Relaxed crystal structures

Ti3Ga (I4/mmm), relaxed in r2SCAN:
{"group": "I4/mmm", "cell": {"a": 3.907, "c": 8.586}, "sites": [["Ti", "2a", 0, 0, 0], ["Ti", "4d", 0, 0.5, 0.25], ["Ga", "2b", 0, 0, 0.5]]}

Ti3Ge (I4/mmm), relaxed in r2SCAN:
{"group": "I4/mmm", "cell": {"a": 3.878, "c": 8.599}, "sites": [["Ti", "2a", 0, 0, 0], ["Ti", "4d", 0, 0.5, 0.25], ["Ge", "2b", 0, 0, 0.5]]}

TiNbAl2 (I4/mmm), relaxed in r2SCAN:
{"group": "I4/mmm", "cell": {"a": 3.98, "c": 8.233}, "sites": [["Ti", "2a", 0, 0, 0], ["Al", "4d", 0, 0.5, 0.25], ["Nb", "2b", 0, 0, 0.5]]}

HfTiAl2 (I4/mmm), relaxed in r2SCAN:
{"group": "I4/mmm", "cell": {"a": 4.102, "c": 8.262}, "sites": [["Ti", "2a", 0, 0, 0], ["Al", "4d", 0, 0.5, 0.25], ["Hf", "2b", 0, 0, 0.5]]}

TiMoAl2 (I4/mmm), relaxed in r2SCAN:
{"group": "I4/mmm", "cell": {"a": 3.864, "c": 8.262}, "sites": [["Ti", "2a", 0, 0, 0], ["Al", "4d", 0, 0.5, 0.25], ["Mo", "2b", 0, 0, 0.5]]}

Ti3Sb (Cmme), relaxed in r2SCAN:
{"group": "Cmme", "cell": {"a": 5.759, "b": 8.634, "c": 5.778}, "sites": [["Ti", "4a", 0.25, 0, 0], ["Ti", "4b", 0.25, 0, 0.5], ["Ti", "4g", 0, 0.25, 0.2319], ["Sb", "4g", 0, 0.25, 0.7366]]}

ScTaAl2 (I4/mmm), relaxed in r2SCAN:
{"group": "I4/mmm", "cell": {"a": 4.13, "c": 8.213}, "sites": [["Sc", "2a", 0, 0, 0], ["Al", "4d", 0, 0.5, 0.25], ["Ta", "2b", 0, 0, 0.5]]}

TiNbAl2 (Cmmm), relaxed in r2SCAN:
{"group": "Cmmm", "cell": {"a": 5.626, "b": 8.218, "c": 2.831}, "sites": [["Ti", "2a", 0, 0, 0], ["Nb", "2b", 0.5, 0, 0], ["Al", "4f", 0.25, 0.25, 0.5]]}

TiNbAl2 (Amm2), relaxed in r2SCAN:
{"group": "Amm2", "cell": {"a": 4.183, "b": 3.025, "c": 10.464}, "sites": [["Ti", "2a", 0, 0, 0.166], ["Al", "2a", 0, 0, 0.4273], ["Nb", "2b", 0.5, 0, 0.8311], ["Al", "2b", 0.5, 0, 0.571]]}
